Relaxed structures from a DFT study of AlMe2(OiPr) adsorbed on bare NiSi(010), in the setting Pnma, whose b is the shortest axis

They can include metastable forms and reference structures, such as a clean host or a free molecule. Learned potentials proposed many of the starting structures, and made any amorphous part.

A slab (AlC5H13Ni80OSi80), relaxed in r2SCAN+rVV10 with the first 64 atoms held:
180
Lattice="15.057 0 0 -1.2938 15.0013 0 0 0 31" pbc="T T F"
Si 0.959 0.353 5
Si 8.488 0.353 5
Si 4.033 0.986 5
Si 11.562 0.986 5
Ni 6.283 1.199 5
Ni 13.811 1.199 5
Ni 0.978 2.612 5
Ni 8.506 2.612 5
Si 4.4 4.103 5
Si 11.929 4.103 5
Si -0.054 4.736 5
Si 7.474 4.736 5
Ni 2.195 4.949 5
Ni 9.724 4.949 5
Ni 4.419 6.363 5
Ni 11.947 6.363 5
Si 0.312 7.853 5
Si 7.841 7.853 5
Si 3.386 8.487 5
Si 10.915 8.487 5
Ni 5.636 8.699 5
Ni 13.165 8.699 5
Ni 0.331 10.113 5
Ni 7.859 10.113 5
Si 3.753 11.604 5
Si 11.282 11.604 5
Si -0.701 12.237 5
Si 6.827 12.237 5
Ni 1.548 12.45 5
Ni 9.077 12.45 5
Ni 3.772 13.863 5
Ni 11.3 13.863 5
Ni 2.463 1.138 6.674
Ni 9.991 1.138 6.674
Ni 4.686 2.551 6.674
Ni 12.215 2.551 6.674
Si 6.936 2.764 6.674
Si 14.464 2.764 6.674
Si 2.482 3.398 6.674
Si 10.01 3.398 6.674
Ni 5.904 4.888 6.674
Ni 13.432 4.888 6.674
Ni 0.599 6.302 6.674
Ni 8.127 6.302 6.674
Si 2.848 6.515 6.674
Si 10.377 6.515 6.674
Si 5.922 7.148 6.674
Si 13.451 7.148 6.674
Ni 1.816 8.639 6.674
Ni 9.344 8.639 6.674
Ni 4.04 10.052 6.674
Ni 11.568 10.052 6.674
Si 6.289 10.265 6.674
Si 13.818 10.265 6.674
Si 1.835 10.898 6.674
Si 9.363 10.898 6.674
Ni 5.257 12.389 6.674
Ni 12.785 12.389 6.674
Ni -0.048 13.802 6.674
Ni 7.48 13.802 6.674
Si 2.201 14.015 6.674
Si 9.73 14.015 6.674
Si 5.275 14.649 6.674
Si 12.804 14.649 6.674
Si 8.371 0.459 8.199
Si 11.701 0.879 8.2
Si 11.795 4.221 8.185
Si 0.078 4.614 8.185
Si 0.177 7.986 8.175
Si 3.516 8.382 8.183
Si 3.636 11.711 8.192
Si 6.951 12.126 8.197
Ni 11.889 6.459 8.343
Ni 3.736 13.94 8.337
Si 1.057 0.291 8.413
Si 3.988 1.045 8.392
Ni 13.933 1.155 8.404
Ni 6.234 1.274 8.367
Ni 1.063 2.556 8.376
Ni 8.451 2.699 8.362
Si 4.488 4.043 8.414
Si 7.391 4.812 8.443
Ni 2.294 4.876 8.426
Ni 9.655 5.029 8.377
Ni 4.502 6.306 8.376
Si 7.929 7.794 8.424
Si 10.845 8.572 8.424
Ni 5.735 8.655 8.356
Ni 13.097 8.794 8.366
Ni 7.945 10.061 8.372
Ni 0.276 10.216 8.354
Si 11.37 11.543 8.424
Si -0.766 12.324 8.423
Ni 9.173 12.404 8.355
Ni 1.494 12.527 8.362
Ni 11.389 13.81 8.362
Ni 10.013 1.127 9.626
Ni 12.233 2.585 9.618
Ni 13.441 4.895 9.592
Ni 0.568 6.334 9.595
Ni 1.821 8.65 9.605
Ni 4.032 10.066 9.629
Ni 5.273 12.374 9.632
Ni 7.475 13.81 9.636
Si 10.098 3.359 9.903
Si 2.796 6.628 9.87
Si 13.507 7.132 9.894
Si 6.255 10.335 9.916
Si 1.913 10.88 9.911
Si 9.698 14.084 9.91
Si 5.349 14.607 9.912
Si 14.488 2.909 9.994
Ni 2.586 1.074 10.217
Ni 4.659 2.595 10.208
Si 6.954 2.674 10.174
Si 2.308 3.33 10.234
Ni 8.117 6.367 10.249
Si 10.416 6.454 10.163
Si 5.857 7.158 10.165
Ni 9.416 8.64 10.249
Si 13.859 10.191 10.173
Si 9.29 10.931 10.169
Ni -0.04 13.869 10.236
Si 2.274 13.891 10.167
Si 12.704 14.634 10.178
Ni 5.953 4.861 10.301
Ni 11.561 10.13 10.253
Ni 12.869 12.374 10.26
Si 0.658 0.818 11.439
Ni 1.876 5.255 11.418
Ni 13.519 1.514 11.467
Ni 8.857 2.345 11.51
Ni 12.309 6.093 11.522
Ni 5.334 9 11.503
Ni 0.693 9.845 11.521
Ni 8.784 12.778 11.528
Ni 4.155 13.565 11.545
Si 8.744 0.014 11.591
Si 4.434 0.672 11.621
Ni 6.628 0.983 11.617
Si 11.209 1.201 11.581
Si 12.153 3.77 11.575
Si 4.085 4.404 11.629
Si 7.851 4.461 11.621
Ni 10.046 4.762 11.587
Si 14.596 5.097 11.552
Ni 4.169 6.662 11.564
Si 0.552 7.542 11.558
Si 7.543 8.197 11.63
Si 11.283 8.222 11.638
Ni 13.487 8.505 11.605
Si 3.027 8.709 11.569
Ni 7.642 10.417 11.607
Si 4.003 11.248 11.599
Si -0.312 11.968 11.637
Si 10.979 11.951 11.641
Ni 1.894 12.238 11.631
Si 6.479 12.446 11.588
Ni 11.061 14.175 11.63
Ni 0.647 3.065 11.941
O 3.935 3.828 13.274
H 5.801 3.003 13.477
Al 2.142 4.359 13.633
H 0.097 2.337 13.831
H 5.914 5.452 13.993
C 5.069 3.471 14.149
C 1.059 2.738 14.18
H 1.694 1.878 14.4
H 4.18 1.576 14.665
C 5.64 4.728 14.765
H 2.809 6.576 14.76
C 2.128 5.755 15.001
H 0.777 3.214 15.13
H 1.126 6.187 15.082
C 4.58 2.463 15.159
H 6.542 4.48 15.328
H 4.92 5.191 15.441
H 5.412 2.154 15.794
H 3.808 2.897 15.801
H 2.394 5.374 15.994

A slab (AlC5H13Ni80OSi80), relaxed in r2SCAN+rVV10 with the first 64 atoms held:
180
Lattice="15.057 0 0 -1.2938 15.0013 0 0 0 31" pbc="T T F"
Si 0.959 0.353 5
Si 8.488 0.353 5
Si 4.033 0.986 5
Si 11.562 0.986 5
Ni 6.283 1.199 5
Ni 13.811 1.199 5
Ni 0.978 2.612 5
Ni 8.506 2.612 5
Si 4.4 4.103 5
Si 11.929 4.103 5
Si -0.054 4.736 5
Si 7.474 4.736 5
Ni 2.195 4.949 5
Ni 9.724 4.949 5
Ni 4.419 6.363 5
Ni 11.947 6.363 5
Si 0.312 7.853 5
Si 7.841 7.853 5
Si 3.386 8.487 5
Si 10.915 8.487 5
Ni 5.636 8.699 5
Ni 13.165 8.699 5
Ni 0.331 10.113 5
Ni 7.859 10.113 5
Si 3.753 11.604 5
Si 11.282 11.604 5
Si -0.701 12.237 5
Si 6.827 12.237 5
Ni 1.548 12.45 5
Ni 9.077 12.45 5
Ni 3.772 13.863 5
Ni 11.3 13.863 5
Ni 2.463 1.138 6.674
Ni 9.991 1.138 6.674
Ni 4.686 2.551 6.674
Ni 12.215 2.551 6.674
Si 6.936 2.764 6.674
Si 14.464 2.764 6.674
Si 2.482 3.398 6.674
Si 10.01 3.398 6.674
Ni 5.904 4.888 6.674
Ni 13.432 4.888 6.674
Ni 0.599 6.302 6.674
Ni 8.127 6.302 6.674
Si 2.848 6.515 6.674
Si 10.377 6.515 6.674
Si 5.922 7.148 6.674
Si 13.451 7.148 6.674
Ni 1.816 8.639 6.674
Ni 9.344 8.639 6.674
Ni 4.04 10.052 6.674
Ni 11.568 10.052 6.674
Si 6.289 10.265 6.674
Si 13.818 10.265 6.674
Si 1.835 10.898 6.674
Si 9.363 10.898 6.674
Ni 5.257 12.389 6.674
Ni 12.785 12.389 6.674
Ni -0.048 13.802 6.674
Ni 7.48 13.802 6.674
Si 2.201 14.015 6.674
Si 9.73 14.015 6.674
Si 5.275 14.649 6.674
Si 12.804 14.649 6.674
Si 0.83 0.476 8.192
Si 4.166 0.869 8.186
Si 4.281 4.22 8.188
Si 7.603 4.623 8.19
Si 7.714 7.971 8.19
Si 11.044 8.373 8.192
Si 11.156 11.722 8.187
Si -0.576 12.119 8.193
Ni 13.262 8.658 8.349
Si 8.578 0.291 8.423
Si 11.496 1.069 8.421
Ni 6.385 1.152 8.352
Ni 13.75 1.284 8.38
Ni 8.594 2.558 8.363
Ni 0.911 2.716 8.391
Si 12.019 4.053 8.421
Si -0.119 4.827 8.42
Ni 9.824 4.905 8.364
Ni 2.139 5.028 8.371
Ni 12.038 6.319 8.387
Ni 4.367 6.458 8.354
Si 0.397 7.79 8.432
Si 3.307 8.569 8.438
Ni 5.572 8.781 8.368
Ni 0.416 10.058 8.363
Ni 7.804 10.208 8.355
Si 3.839 11.542 8.423
Si 6.759 12.319 8.424
Ni 1.647 12.402 8.36
Ni 9.014 12.532 8.367
Ni 3.861 13.807 8.371
Ni 11.246 13.954 8.354
Ni 2.481 1.123 9.609
Ni 4.689 2.559 9.614
Ni 5.924 4.881 9.62
Ni 8.123 6.319 9.619
Ni 9.356 8.638 9.614
Ni 11.555 10.073 9.609
Ni 12.8 12.374 9.623
Ni -0.056 13.813 9.614
Si 6.906 2.837 9.908
Si 2.577 3.354 9.889
Si 10.342 6.603 9.919
Si 6.002 7.119 9.903
Si 13.783 10.314 9.911
Si 9.441 10.871 9.91
Si 2.164 14.091 9.905
Si 12.882 14.608 9.902
Ni 10.064 1.125 10.247
Ni 12.204 2.625 10.246
Si 14.491 2.748 10.201
Si 9.908 3.406 10.167
Ni 13.499 4.912 10.237
Ni 0.582 6.343 10.248
Si 2.862 6.46 10.153
Si 13.432 7.232 10.19
Ni 4.024 10.117 10.246
Si 6.318 10.186 10.169
Si 1.737 10.895 10.171
Si 9.76 13.922 10.167
Si 5.2 14.679 10.167
Ni 1.859 8.62 10.273
Ni 5.331 12.384 10.251
Ni 7.467 13.877 10.255
Ni 5.982 1.532 11.518
Ni 1.327 2.372 11.48
Si 11.607 4.485 11.549
Ni 9.416 5.272 11.502
Ni 4.752 6.099 11.489
Ni 12.858 9.067 11.535
Ni 8.211 9.841 11.513
Ni 1.245 12.757 11.494
Ni 11.655 13.588 11.511
Si 1.2 0.034 11.556
Si 8.181 0.706 11.631
Si 11.941 0.703 11.598
Ni 14.137 1.015 11.58
Si 3.679 1.198 11.572
Ni 8.27 2.925 11.623
Si 4.673 3.764 11.577
Ni 2.556 4.748 11.565
Si 7.112 4.95 11.586
Ni 11.747 6.696 11.603
Si 8.066 7.522 11.575
Si 3.731 8.216 11.634
Ni 5.942 8.5 11.601
Si 10.562 8.716 11.565
Ni 0.098 10.385 11.611
Si 11.543 11.258 11.587
Si 3.442 11.955 11.594
Si 7.213 11.961 11.617
Ni 9.419 12.242 11.619
Si -1.05 12.423 11.576
Ni 3.549 14.172 11.6
Si 0.323 4.522 11.731
Si 0.049 8.114 11.814
O -0.143 4.924 13.357
H 13.803 2.415 13.553
H 12.305 6.603 13.94
Al -0.167 6.774 13.929
H 1.297 2.563 13.961
H 12.748 3.653 14.267
C 13.674 3.093 14.406
C -0.199 4.016 14.537
H 2.349 6.658 14.473
C 13.067 6.97 14.648
C 1.12 3.311 14.742
H 1.95 4.019 14.744
H 12.823 8.019 14.837
C 1.453 6.966 15.024
H 13.583 2.482 15.306
H 1.605 8.013 15.304
H -0.371 4.705 15.37
H 12.899 6.425 15.585
H 1.1 2.795 15.704
H 1.43 6.39 15.956

A slab (AlC5H13Ni80OSi80), relaxed in r2SCAN+rVV10 with the first 64 atoms held:
180
Lattice="15.057 0 0 -1.2938 15.0013 0 0 0 31" pbc="T T F"
Si 0.959 0.353 5
Si 8.488 0.353 5
Si 4.033 0.986 5
Si 11.562 0.986 5
Ni 6.283 1.199 5
Ni 13.811 1.199 5
Ni 0.978 2.612 5
Ni 8.506 2.612 5
Si 4.4 4.103 5
Si 11.929 4.103 5
Si -0.054 4.736 5
Si 7.474 4.736 5
Ni 2.195 4.949 5
Ni 9.724 4.949 5
Ni 4.419 6.363 5
Ni 11.947 6.363 5
Si 0.312 7.853 5
Si 7.841 7.853 5
Si 3.386 8.487 5
Si 10.915 8.487 5
Ni 5.636 8.699 5
Ni 13.165 8.699 5
Ni 0.331 10.113 5
Ni 7.859 10.113 5
Si 3.753 11.604 5
Si 11.282 11.604 5
Si -0.701 12.237 5
Si 6.827 12.237 5
Ni 1.548 12.45 5
Ni 9.077 12.45 5
Ni 3.772 13.863 5
Ni 11.3 13.863 5
Ni 2.463 1.138 6.674
Ni 9.991 1.138 6.674
Ni 4.686 2.551 6.674
Ni 12.215 2.551 6.674
Si 6.936 2.764 6.674
Si 14.464 2.764 6.674
Si 2.482 3.398 6.674
Si 10.01 3.398 6.674
Ni 5.904 4.888 6.674
Ni 13.432 4.888 6.674
Ni 0.599 6.302 6.674
Ni 8.127 6.302 6.674
Si 2.848 6.515 6.674
Si 10.377 6.515 6.674
Si 5.922 7.148 6.674
Si 13.451 7.148 6.674
Ni 1.816 8.639 6.674
Ni 9.344 8.639 6.674
Ni 4.04 10.052 6.674
Ni 11.568 10.052 6.674
Si 6.289 10.265 6.674
Si 13.818 10.265 6.674
Si 1.835 10.898 6.674
Si 9.363 10.898 6.674
Ni 5.257 12.389 6.674
Ni 12.785 12.389 6.674
Ni -0.048 13.802 6.674
Ni 7.48 13.802 6.674
Si 2.201 14.015 6.674
Si 9.73 14.015 6.674
Si 5.275 14.649 6.674
Si 12.804 14.649 6.674
Si 8.356 0.477 8.181
Si 11.692 0.875 8.188
Si 11.812 4.216 8.195
Si 0.069 4.624 8.194
Si 0.185 7.963 8.194
Si 3.532 8.37 8.19
Si 3.617 11.733 8.172
Si 6.965 12.116 8.181
Ni 3.715 13.965 8.345
Si 1.051 0.296 8.424
Si 3.961 1.074 8.425
Ni 13.911 1.155 8.353
Ni 6.217 1.286 8.359
Ni 1.066 2.562 8.371
Ni 8.452 2.71 8.361
Si 4.487 4.041 8.425
Si 7.41 4.82 8.419
Ni 2.292 4.903 8.353
Ni 9.668 5.031 8.375
Ni 4.513 6.307 8.372
Ni 11.898 6.451 8.352
Si 7.946 7.79 8.425
Ni 5.763 8.649 8.413
Si 10.836 8.563 8.438
Ni 13.1 8.777 8.37
Ni 7.953 10.055 8.36
Ni 0.273 10.201 8.359
Si 11.362 11.538 8.422
Si -0.769 12.316 8.421
Ni 9.177 12.388 8.392
Ni 1.482 12.537 8.373
Ni 11.383 13.807 8.375
Ni 10.003 1.134 9.611
Ni 12.215 2.562 9.627
Ni 13.451 4.878 9.632
Ni 0.591 6.312 9.629
Ni 1.835 8.627 9.602
Ni 4.051 10.087 9.58
Ni 5.27 12.393 9.582
Ni 7.46 13.827 9.602
Si 14.436 2.835 9.914
Si 10.101 3.364 9.904
Si 2.812 6.583 9.905
Si 13.527 7.113 9.911
Si 6.31 10.389 9.942
Si 1.926 10.858 9.889
Si 9.681 14.103 9.899
Si 5.336 14.63 9.9
Si 6.953 2.653 10.167
Si 2.408 3.433 10.173
Ni 5.977 4.877 10.247
Si 10.436 6.424 10.176
Si 5.866 7.164 10.19
Ni 11.539 10.109 10.245
Si 13.838 10.18 10.173
Si 9.153 10.852 10.238
Ni 12.854 12.387 10.239
Ni -0.05 13.879 10.249
Si 2.246 13.955 10.164
Si 12.743 14.682 10.165
Ni 2.541 1.138 10.258
Ni 4.668 2.624 10.256
Ni 8.132 6.359 10.252
Ni 9.419 8.59 10.307
Ni 13.518 1.527 11.521
Ni 8.868 2.327 11.507
Ni 1.9 5.286 11.527
Ni 12.316 6.085 11.53
Ni 5.32 9.066 11.475
Ni 0.694 9.84 11.498
Si 10.954 11.963 11.525
Si 6.431 12.561 11.538
Ni 8.754 12.768 11.47
Ni 4.14 13.576 11.52
Si 8.738 0.018 11.576
Si 0.664 0.705 11.638
Ni 6.615 0.983 11.626
Si 11.213 1.2 11.57
Ni 0.761 2.925 11.612
Si 12.2 3.759 11.592
Si 7.884 4.424 11.55
Si 4.098 4.463 11.642
Ni 10.08 4.734 11.614
Si -0.403 4.948 11.592
Ni 4.196 6.684 11.606
Si 0.567 7.515 11.585
Si 11.308 8.214 11.645
Ni 13.508 8.492 11.614
Si 3.028 8.7 11.559
Si 3.981 11.252 11.553
Si -0.321 11.962 11.604
Ni 1.877 12.252 11.579
Ni 11.079 14.172 11.584
Si 4.409 0.707 11.653
Si 7.563 8.142 11.695
Ni 7.489 10.474 11.862
O 7.361 7.77 13.407
H 9.728 6.489 13.471
H 8.89 10.834 13.528
H 7.378 5.728 13.622
Al 6.341 9.379 13.699
C 7.949 10.604 14.041
C 7.704 6.593 14.216
C 9.195 6.544 14.427
H 7.616 11.519 14.53
H 8.257 9.887 14.82
H 9.459 5.656 15.005
H 9.544 7.429 14.963
H 4.301 8.647 15.082
C 5.043 9.445 15.149
H 4.5 10.392 15.075
H 5.841 6.681 15.306
C 6.913 6.642 15.5
H 7.124 5.741 16.078
H 7.197 7.505 16.105
H 5.503 9.404 16.14

A slab (AlC5H13Ni80OSi80), relaxed in r2SCAN+rVV10 with the first 64 atoms held:
180
Lattice="15.057 0 0 -1.2938 15.0013 0 0 0 31" pbc="T T F"
Si 0.959 0.353 5
Si 8.488 0.353 5
Si 4.033 0.986 5
Si 11.562 0.986 5
Ni 6.283 1.199 5
Ni 13.811 1.199 5
Ni 0.978 2.612 5
Ni 8.506 2.612 5
Si 4.4 4.103 5
Si 11.929 4.103 5
Si -0.054 4.736 5
Si 7.474 4.736 5
Ni 2.195 4.949 5
Ni 9.724 4.949 5
Ni 4.419 6.363 5
Ni 11.947 6.363 5
Si 0.312 7.853 5
Si 7.841 7.853 5
Si 3.386 8.487 5
Si 10.915 8.487 5
Ni 5.636 8.699 5
Ni 13.165 8.699 5
Ni 0.331 10.113 5
Ni 7.859 10.113 5
Si 3.753 11.604 5
Si 11.282 11.604 5
Si -0.701 12.237 5
Si 6.827 12.237 5
Ni 1.548 12.45 5
Ni 9.077 12.45 5
Ni 3.772 13.863 5
Ni 11.3 13.863 5
Ni 2.463 1.138 6.674
Ni 9.991 1.138 6.674
Ni 4.686 2.551 6.674
Ni 12.215 2.551 6.674
Si 6.936 2.764 6.674
Si 14.464 2.764 6.674
Si 2.482 3.398 6.674
Si 10.01 3.398 6.674
Ni 5.904 4.888 6.674
Ni 13.432 4.888 6.674
Ni 0.599 6.302 6.674
Ni 8.127 6.302 6.674
Si 2.848 6.515 6.674
Si 10.377 6.515 6.674
Si 5.922 7.148 6.674
Si 13.451 7.148 6.674
Ni 1.816 8.639 6.674
Ni 9.344 8.639 6.674
Ni 4.04 10.052 6.674
Ni 11.568 10.052 6.674
Si 6.289 10.265 6.674
Si 13.818 10.265 6.674
Si 1.835 10.898 6.674
Si 9.363 10.898 6.674
Ni 5.257 12.389 6.674
Ni 12.785 12.389 6.674
Ni -0.048 13.802 6.674
Ni 7.48 13.802 6.674
Si 2.201 14.015 6.674
Si 9.73 14.015 6.674
Si 5.275 14.649 6.674
Si 12.804 14.649 6.674
Si 8.361 0.474 8.197
Si 11.689 0.871 8.188
Si 11.805 4.219 8.189
Si 0.073 4.617 8.185
Si 0.188 7.976 8.186
Si 3.517 8.379 8.193
Si 3.633 11.716 8.194
Si 6.948 12.121 8.198
Si 1.048 0.29 8.423
Si 3.966 1.066 8.422
Ni 13.909 1.153 8.35
Ni 6.22 1.28 8.375
Ni 1.064 2.555 8.361
Ni 8.446 2.718 8.398
Si 4.481 4.051 8.413
Si 7.418 4.82 8.403
Ni 2.291 4.903 8.359
Ni 9.669 5.027 8.363
Ni 4.506 6.32 8.387
Ni 11.892 6.455 8.361
Si 7.928 7.791 8.429
Si 10.836 8.563 8.436
Ni 5.737 8.658 8.356
Ni 13.1 8.782 8.368
Ni 7.943 10.06 8.363
Ni 0.279 10.211 8.354
Si 11.364 11.546 8.419
Si -0.766 12.323 8.423
Ni 9.171 12.402 8.366
Ni 1.491 12.532 8.369
Ni 11.386 13.81 8.375
Ni 3.719 13.95 8.353
Ni 10.01 1.137 9.615
Ni 12.212 2.564 9.615
Ni 13.454 4.876 9.612
Ni 0.589 6.316 9.606
Ni 1.827 8.643 9.618
Ni 4.031 10.069 9.627
Ni 5.271 12.371 9.637
Ni 7.467 13.814 9.625
Si 14.433 2.832 9.907
Si 10.106 3.385 9.925
Si 2.798 6.602 9.9
Si 13.536 7.115 9.895
Si 6.259 10.31 9.921
Si 1.917 10.875 9.912
Si 9.684 14.099 9.907
Si 5.346 14.608 9.907
Ni 4.668 2.62 10.24
Si 6.952 2.731 10.189
Si 2.369 3.402 10.166
Ni 5.96 4.906 10.19
Ni 8.113 6.334 10.236
Si 10.386 6.418 10.168
Si 5.933 7.228 10.188
Ni 11.558 10.118 10.233
Si 13.851 10.195 10.164
Si 9.261 10.881 10.175
Ni 12.861 12.39 10.248
Si 2.237 13.93 10.17
Si 12.73 14.686 10.167
Ni 2.535 1.123 10.251
Ni 9.387 8.607 10.266
Ni -0.06 13.881 10.256
Ni 13.505 1.535 11.523
Ni 8.843 2.373 11.479
Si 4.073 4.488 11.524
Ni 1.88 5.277 11.493
Ni 12.296 6.096 11.478
Ni 5.353 9.036 11.541
Ni 0.679 9.846 11.511
Ni 8.777 12.747 11.488
Ni 4.12 13.593 11.521
Si 8.717 0.041 11.565
Si 0.651 0.708 11.639
Si 4.406 0.709 11.626
Ni 6.6 1.016 11.588
Si 11.2 1.196 11.579
Ni 0.734 2.929 11.627
Si 12.201 3.764 11.57
Si -0.421 4.955 11.583
Ni 4.227 6.688 11.551
Si 0.551 7.524 11.565
Si 11.277 8.216 11.58
Ni 13.481 8.501 11.59
Si 3.051 8.706 11.566
Ni 7.633 10.353 11.621
Si 4.012 11.261 11.598
Si -0.316 11.967 11.617
Si 10.971 11.955 11.579
Ni 1.889 12.248 11.619
Si 6.486 12.398 11.584
Ni 11.077 14.172 11.594
Si 7.811 4.513 11.687
Ni 10.068 4.745 11.662
Si 7.597 8.073 11.862
O 7.186 4.88 13.273
H 6.385 2.992 13.399
H 10.207 5.32 13.627
Al 7.88 6.575 13.906
C 6.698 3.755 14.123
H 10.467 6.952 14.209
H 8.689 2.95 14.338
H 4.76 4.693 14.3
C 9.77 6.113 14.273
C 5.505 4.204 14.93
C 7.837 3.228 14.962
H 5.713 7.312 15.121
H 9.861 5.701 15.286
H 5.042 3.324 15.381
C 6.78 7.295 15.359
H 7.504 2.339 15.501
H 7.079 8.336 15.521
H 8.158 3.972 15.694
H 5.792 4.889 15.726
H 6.906 6.778 16.316

A slab (AlC5H13Ni80OSi80), relaxed in r2SCAN+rVV10 with the first 64 atoms held:
180
Lattice="15.057 0 0 -1.2938 15.0013 0 0 0 31" pbc="T T F"
Si 0.959 0.353 5
Si 8.488 0.353 5
Si 4.033 0.986 5
Si 11.562 0.986 5
Ni 6.283 1.199 5
Ni 13.811 1.199 5
Ni 0.978 2.612 5
Ni 8.506 2.612 5
Si 4.4 4.103 5
Si 11.929 4.103 5
Si -0.054 4.736 5
Si 7.474 4.736 5
Ni 2.195 4.949 5
Ni 9.724 4.949 5
Ni 4.419 6.363 5
Ni 11.947 6.363 5
Si 0.312 7.853 5
Si 7.841 7.853 5
Si 3.386 8.487 5
Si 10.915 8.487 5
Ni 5.636 8.699 5
Ni 13.165 8.699 5
Ni 0.331 10.113 5
Ni 7.859 10.113 5
Si 3.753 11.604 5
Si 11.282 11.604 5
Si -0.701 12.237 5
Si 6.827 12.237 5
Ni 1.548 12.45 5
Ni 9.077 12.45 5
Ni 3.772 13.863 5
Ni 11.3 13.863 5
Ni 2.463 1.138 6.674
Ni 9.991 1.138 6.674
Ni 4.686 2.551 6.674
Ni 12.215 2.551 6.674
Si 6.936 2.764 6.674
Si 14.464 2.764 6.674
Si 2.482 3.398 6.674
Si 10.01 3.398 6.674
Ni 5.904 4.888 6.674
Ni 13.432 4.888 6.674
Ni 0.599 6.302 6.674
Ni 8.127 6.302 6.674
Si 2.848 6.515 6.674
Si 10.377 6.515 6.674
Si 5.922 7.148 6.674
Si 13.451 7.148 6.674
Ni 1.816 8.639 6.674
Ni 9.344 8.639 6.674
Ni 4.04 10.052 6.674
Ni 11.568 10.052 6.674
Si 6.289 10.265 6.674
Si 13.818 10.265 6.674
Si 1.835 10.898 6.674
Si 9.363 10.898 6.674
Ni 5.257 12.389 6.674
Ni 12.785 12.389 6.674
Ni -0.048 13.802 6.674
Ni 7.48 13.802 6.674
Si 2.201 14.015 6.674
Si 9.73 14.015 6.674
Si 5.275 14.649 6.674
Si 12.804 14.649 6.674
Si 8.355 0.482 8.18
Si 11.691 0.882 8.184
Si 11.808 4.21 8.196
Si 0.066 4.618 8.198
Si 0.183 7.977 8.193
Si 3.52 8.367 8.183
Si 3.63 11.725 8.186
Si 6.96 12.116 8.186
Ni 13.908 1.173 8.319
Ni 5.74 8.652 8.35
Si 1.051 0.3 8.418
Si 3.952 1.066 8.437
Ni 6.212 1.286 8.365
Ni 1.062 2.562 8.371
Ni 8.449 2.715 8.358
Si 4.486 4.04 8.423
Si 7.408 4.825 8.424
Ni 2.291 4.899 8.362
Ni 9.666 5.03 8.367
Ni 4.507 6.305 8.374
Ni 11.894 6.448 8.356
Si 7.936 7.797 8.426
Si 10.852 8.568 8.421
Ni 13.104 8.782 8.378
Ni 7.956 10.061 8.385
Ni 0.262 10.222 8.401
Si 11.37 11.549 8.422
Si -0.778 12.322 8.429
Ni 9.179 12.399 8.365
Ni 1.486 12.529 8.366
Ni 11.402 13.817 8.416
Ni 3.715 13.959 8.357
Ni 9.995 1.146 9.606
Ni 12.203 2.56 9.635
Ni 13.445 4.862 9.634
Ni 0.59 6.311 9.616
Ni 1.838 8.629 9.605
Ni 4.043 10.062 9.601
Ni 5.278 12.385 9.613
Ni 7.456 13.825 9.594
Si 14.425 2.789 9.934
Si 10.09 3.375 9.914
Si 2.807 6.592 9.904
Si 13.529 7.103 9.905
Si 6.256 10.337 9.902
Si 1.939 10.868 9.899
Si 9.665 14.096 9.87
Si 5.351 14.625 9.898
Si 12.807 14.728 10.133
Ni 4.67 2.617 10.247
Si 6.959 2.688 10.166
Si 2.381 3.395 10.177
Si 10.407 6.415 10.166
Si 5.852 7.181 10.168
Ni 11.568 10.12 10.23
Si 13.832 10.231 10.204
Si 9.367 10.957 10.197
Ni -0.061 13.844 10.215
Si 2.219 13.928 10.169
Ni 2.521 1.115 10.279
Ni 5.976 4.887 10.251
Ni 8.118 6.379 10.254
Ni 9.429 8.642 10.254
Ni 12.848 12.395 10.282
Si 11.233 1.089 11.534
Ni 8.84 2.346 11.499
Ni 1.891 5.259 11.498
Ni 12.307 6.077 11.517
Ni 5.333 9.038 11.514
Ni 0.686 9.867 11.474
Ni 8.792 12.81 11.484
Ni 4.115 13.592 11.488
Ni 11.155 14.088 11.525
Si 8.733 0.021 11.565
Si 4.397 0.707 11.623
Ni 6.604 0.996 11.601
Ni 13.501 1.482 11.555
Ni 0.743 2.875 11.624
Si 12.175 3.746 11.601
Si 4.089 4.455 11.595
Si 7.855 4.464 11.618
Ni 10.061 4.741 11.626
Si -0.4 4.92 11.573
Ni 4.196 6.672 11.593
Si 0.563 7.532 11.562
Si 7.546 8.223 11.617
Si 11.317 8.187 11.58
Ni 13.506 8.503 11.595
Si 3.028 8.698 11.573
Ni 7.669 10.434 11.569
Si 4.055 11.26 11.563
Ni 1.915 12.223 11.625
Si 6.5 12.456 11.563
Si -0.325 12.003 11.68
Si 0.725 0.617 11.801
Si 10.99 11.885 11.858
Al 13.007 14.056 13.102
O -0.972 12.456 13.252
H 10.363 10.223 13.593
C 11.07 11.056 13.555
H 1.824 12.388 13.704
H 12.069 10.668 13.76
H 0.492 10.241 14.055
H 1.059 13.964 14.078
H 10.795 11.777 14.327
C 1.153 12.926 14.402
C -0.193 12.242 14.503
C -0.1 10.767 14.811
H 12.923 0.183 14.906
H 13.971 10.307 14.866
C 12.426 14.437 14.941
H -0.8 12.74 15.259
H 1.653 12.906 15.372
H 12.034 13.561 15.466
H 13.238 14.858 15.542
H 0.393 10.639 15.777
